Relaxed structures from a DFT study of these cases:
- interstitial H in ScAl (Pm-3m)
- a neutral Al vacancy in ScAl (Pm-3m)
- H trapped at a vacancy of Al in ScAl (Pm-3m)
- a neutral Sc vacancy in ScAl (Pm-3m)
- H trapped at a vacancy of Sc in ScAl (Pm-3m)
- H migration by the interstitial mechanism in ScAl (Pm-3m)

They can include metastable forms, forms that only their symmetry keeps from distorting, and reference structures, such as a clean host or a free molecule. Many lattices were held, and may come from another functional. Learned potentials proposed many of the starting structures, and made any amorphous part.

A supercell (54 Al, 1 H and 54 Sc atoms), relaxed in r2SCAN:
109
Lattice="10.1124 0 10.1124 0 10.1124 10.1124 0 -10.1124 10.1124" pbc="T T T"
Sc 3.323 0.047 3.375
Sc 0.052 0.054 3.374
Sc 0.048 3.321 3.372
Al 1.684 -1.668 5.077
Al 1.687 1.686 5.32
Sc 3.409 -0.04 6.785
Al 1.685 -5.021 8.421
Al 1.685 -1.722 8.433
Al 5.101 -1.731 8.44
Al 1.686 1.686 8.402
Al 5.091 1.685 8.432
Al 1.685 5.091 8.432
Sc 3.385 -3.373 10.126
Sc 3.379 -0.008 10.09
Sc 6.742 -0.014 10.126
Sc 3.38 3.38 10.09
Sc 6.743 3.384 10.126
Sc 3.384 6.742 10.126
Sc 6.742 -3.372 10.18
Al 1.686 -8.427 11.534
Al 1.686 -5.076 11.778
Al 5.033 -5.08 11.844
Al 1.686 -1.672 11.784
Al 5.038 -1.669 11.832
Al 8.45 -1.662 11.843
Al 1.686 1.687 11.752
Al 5.042 1.686 11.785
Al 8.445 1.685 11.777
Al 1.685 5.042 11.785
Al 5.039 5.039 11.832
Al 1.685 8.445 11.777
H 1.686 -8.423 13.483
Sc 3.318 -6.793 13.484
Sc 0.027 -3.376 13.483
Sc 3.344 -3.376 13.484
Sc 6.742 -3.371 13.483
Sc 0.021 0.021 13.483
Sc 3.35 0.021 13.483
Sc 6.746 0.027 13.483
Sc 0.021 3.349 13.484
Sc 6.746 3.344 13.484
Sc 3.35 3.35 13.485
Sc 0.027 6.746 13.483
Sc 3.344 6.746 13.483
Sc 6.742 6.742 13.483
Al 5.035 -5.078 15.124
Al 8.444 -5.073 15.135
Al 5.039 -1.668 15.134
Al 8.45 -1.662 15.123
Al 5.04 5.04 15.136
Al 8.448 5.035 15.124
Al 5.035 8.448 15.124
Al 5.038 -8.427 15.19
Al 1.686 -5.075 15.19
Al 1.685 -1.672 15.182
Al 1.685 1.685 15.216
Al 5.043 1.684 15.183
Al 8.445 1.685 15.19
Al 1.685 5.043 15.183
Sc 6.741 -6.728 16.841
Sc 3.385 -3.371 16.841
Sc 6.742 -3.37 16.788
Sc 10.097 -3.37 16.841
Sc 6.743 -0.015 16.841
Sc 6.742 3.384 16.841
Sc 3.385 6.743 16.841
Sc 6.742 6.742 16.789
Sc 10.098 6.741 16.841
Sc 6.74 10.098 16.841
Sc 3.41 -6.702 16.898
Sc 10.103 -6.733 16.876
Sc 3.38 -0.01 16.876
Sc 10.074 -0.038 16.898
Sc 3.38 3.38 16.875
Sc 10.073 3.409 16.897
Al 8.391 -8.428 18.534
Al 8.382 -5.012 18.529
Al 1.685 -1.721 18.534
Al 5.101 -1.73 18.529
Al 5.091 1.685 18.533
Al 8.391 1.685 18.545
Al 5.101 5.101 18.528
Al 8.382 8.383 18.53
Al 5.102 -5.011 18.551
Al 8.383 -1.729 18.552
Al 1.686 1.685 18.562
Al 8.382 5.1 18.551
Sc 10.075 -6.704 20.182
Sc 10.099 -3.373 20.239
Sc 3.409 -0.038 20.182
Sc 6.74 -0.013 20.239
Sc 10.105 -0.008 20.203
Sc 3.409 3.41 20.18
Sc 6.74 3.385 20.238
Sc 10.104 3.379 20.202
Sc 10.099 6.742 20.239
Sc 10.075 10.075 20.181
Sc 6.742 -3.371 20.291
Al 8.445 -1.668 21.943
Al 5.036 1.686 21.89
Al 8.441 1.686 21.897
Al 8.444 5.037 21.944
Al 8.449 -5.079 21.955
Al 5.034 -1.664 21.955
Sc 6.736 0.027 23.595
Sc 6.737 3.343 23.596
Al 8.444 -1.668 25.247
Al 8.44 1.685 25.295
Sc 10.103 -0.009 26.988

A supercell (53 Al, 1 H and 54 Sc atoms), relaxed in r2SCAN:
108
Lattice="10.1124 0 10.1124 0 10.1124 10.1124 0 -10.1124 10.1124" pbc="T T T"
Sc 0 -3.367 3.369
Sc 0.065 0.065 3.432
Sc 3.303 0.065 3.43
Sc 0.065 3.304 3.429
Al 1.685 -1.686 5.064
Sc 0.001 -3.373 6.741
Sc 6.741 0.001 6.741
Sc 0.063 0.061 6.677
Sc 3.308 0.068 6.676
Sc 0.063 3.311 6.674
Sc 3.311 3.31 6.673
Sc 0.001 6.74 6.741
H 1.686 1.691 6.757
Al 1.688 -5.057 8.43
Al 1.688 -1.676 8.401
Al 5.031 -1.662 8.39
Al 5.044 1.687 8.404
Al 1.688 5.043 8.404
Al 1.686 1.688 8.587
Sc 3.376 -6.737 10.118
Sc -0.001 -3.369 10.109
Sc 3.373 -3.368 10.111
Sc 3.386 -0.016 10.108
Sc 6.739 -0.002 10.108
Sc 10.107 -0.006 10.111
Sc 3.387 3.386 10.112
Sc 6.739 3.372 10.111
Sc 3.372 6.74 10.111
Al 1.683 -8.43 11.787
Al 1.685 -5.071 11.811
Al 5.035 -5.077 11.827
Al 1.684 -1.684 11.796
Al 5.06 -1.687 11.807
Al 8.449 -1.663 11.822
Al 1.684 1.683 11.773
Al 5.056 1.683 11.797
Al 8.444 1.683 11.808
Al 1.684 5.056 11.798
Al 5.059 5.06 11.809
Al 1.683 8.444 11.809
Sc 3.302 -6.81 13.542
Sc 0.001 -3.372 13.481
Sc 3.369 -3.372 13.481
Sc 6.743 -3.37 13.494
Sc 0.003 0.003 13.48
Sc 3.366 0.004 13.479
Sc 6.746 0.001 13.482
Sc 0.004 3.366 13.479
Sc 3.366 3.365 13.478
Sc 6.745 3.368 13.48
Sc 3.369 6.746 13.48
Sc 6.743 6.743 13.495
Al 5.055 -8.428 15.172
Al 1.685 -5.056 15.172
Al 5.035 -5.077 15.163
Al 8.433 -5.062 15.168
Al 1.684 -1.681 15.168
Al 5.051 -1.679 15.168
Al 8.447 -1.665 15.172
Al 1.684 1.685 15.168
Al 5.052 1.685 15.165
Al 8.428 1.686 15.177
Al 5.05 5.05 15.164
Al 8.448 5.035 15.168
Al 1.685 5.051 15.164
Al 5.035 8.449 15.169
Sc 6.74 -3.373 16.849
Sc 6.74 6.74 16.849
Sc 6.74 -6.741 16.852
Sc 3.371 -3.371 16.852
Sc 0.005 0.005 16.856
Sc 3.367 0.004 16.854
Sc 6.74 0.001 16.854
Sc 0.005 3.367 16.855
Sc 3.367 3.367 16.853
Sc 6.74 3.371 16.852
Sc 3.371 6.739 16.851
Al 8.426 -8.425 18.541
Al 5.032 -5.08 18.506
Al 8.43 -5.061 18.531
Al 1.687 -1.687 18.54
Al 5.052 -1.682 18.531
Al 8.449 -1.664 18.502
Al 5.054 1.687 18.541
Al 8.438 1.688 18.514
Al 8.449 5.032 18.504
Al 5.051 5.051 18.532
Al 8.43 8.429 18.529
Al 1.687 1.687 18.55
Sc 10.108 -6.736 20.227
Sc 6.741 -3.371 20.219
Sc 3.376 -0.006 20.227
Sc 6.744 0 20.22
Sc 10.097 -0.017 20.219
Sc 6.743 3.372 20.223
Sc 10.097 3.387 20.222
Sc 6.741 6.741 20.218
Sc 10.111 6.739 20.221
Al 8.449 -5.076 21.936
Al 5.036 -1.663 21.937
Al 8.424 -1.688 21.918
Al 5.041 1.683 21.923
Al 8.429 1.684 21.907
Al 8.424 5.059 21.919
Sc 6.741 0.001 23.594
Sc 6.74 3.368 23.593
Al 8.433 -1.68 25.284
Al 8.432 1.686 25.281

A supercell (54 Al, 1 H and 53 Sc atoms), relaxed in r2SCAN:
108
Lattice="10.1124 0 10.1124 0 10.1124 10.1124 0 -10.1124 10.1124" pbc="T T T"
Sc 0.009 -3.287 3.305
Sc 3.283 0 3.283
Sc 0.009 3.286 3.305
Al 1.683 -1.662 5.107
Al 1.683 1.661 5.107
Sc 0.008 -3.409 6.72
Sc 0.008 3.408 6.72
Sc 3.385 0 6.766
Sc 6.796 0 6.802
H 8.295 0 8.296
Al 1.734 -5.012 8.423
Al 1.692 -1.729 8.403
Al 5.046 -1.722 8.427
Al 1.692 1.729 8.403
Al 5.046 1.722 8.427
Al 1.734 5.012 8.423
Sc 6.732 0 10.024
Sc 3.304 -6.816 10.124
Sc 0.031 -6.585 10.146
Sc 3.378 -3.365 10.136
Sc 3.338 0 10.069
Sc 3.378 3.364 10.136
Sc 0.031 6.584 10.146
Sc 3.304 6.816 10.124
Sc 6.76 -3.364 10.169
Sc 6.76 3.363 10.169
Al 1.463 -8.642 11.571
Al 8.621 -1.524 11.58
Al 8.621 1.522 11.58
Al 1.463 8.642 11.57
Al 5.005 -5.07 11.834
Al 1.675 -1.659 11.783
Al 5.053 -1.621 11.767
Al 5.053 1.62 11.767
Al 1.675 1.658 11.783
Al 5.005 5.07 11.834
Al 1.729 -5.009 11.851
Al 1.729 5.009 11.851
Sc 3.309 -6.848 13.422
Sc 6.771 -3.303 13.434
Sc 6.837 0 13.406
Sc 6.771 3.303 13.434
Sc 3.309 6.847 13.422
Sc 6.707 -6.739 13.511
Sc 0.021 -3.355 13.493
Sc 3.382 -3.3 13.497
Sc 3.371 0 13.484
Sc 3.382 3.299 13.497
Sc 0.021 3.354 13.494
Sc 6.707 6.739 13.51
Sc 10.09 0 13.582
Al 1.715 -5.07 15.111
Al 8.451 -5.051 15.12
Al 4.992 -5.041 15.098
Al 4.992 5.041 15.098
Al 1.715 5.07 15.111
Al 8.451 5.051 15.12
Al 5.041 -8.488 15.158
Al 8.418 -1.704 15.22
Al 1.655 -1.618 15.171
Al 5.071 -1.619 15.184
Al 1.655 1.617 15.171
Al 5.071 1.619 15.184
Al 8.418 1.703 15.22
Al 5.041 8.488 15.158
Sc 3.397 -6.73 16.816
Sc 6.727 -6.734 16.834
Sc 6.699 -3.425 16.81
Sc 6.699 3.424 16.81
Sc 3.397 6.729 16.816
Sc 6.727 6.733 16.834
Sc 0.053 -3.362 16.868
Sc 3.321 -3.31 16.88
Sc 6.749 0 16.867
Sc 10.095 0 16.911
Sc 3.321 3.31 16.88
Sc 0.053 3.361 16.868
Sc 3.296 0 16.952
Al 8.411 -5.056 18.521
Al 8.393 -1.761 18.504
Al 5.106 -1.712 18.531
Al 5.106 1.712 18.531
Al 8.393 1.761 18.504
Al 8.41 5.055 18.521
Al 8.528 -8.244 18.644
Al 5.015 -5.053 18.563
Al 5.015 5.052 18.563
Al 8.528 8.242 18.645
Al 1.476 -1.534 18.733
Al 1.476 1.532 18.734
Sc 6.724 -3.409 20.236
Sc 10.11 -3.356 20.225
Sc 3.475 0 20.198
Sc 6.794 0 20.202
Sc 10.08 0 20.187
Sc 6.724 3.408 20.236
Sc 10.11 3.356 20.225
Al 5.105 -1.663 21.904
Al 8.403 -1.721 21.915
Al 5.105 1.663 21.904
Al 8.403 1.72 21.915
Al 8.426 -5.011 21.969
Al 8.426 5.011 21.969
Sc 6.759 0 23.609
Sc 10.076 0 23.56
Al 8.428 -1.708 25.274
Al 8.428 1.707 25.274
Sc 10.028 0 26.973
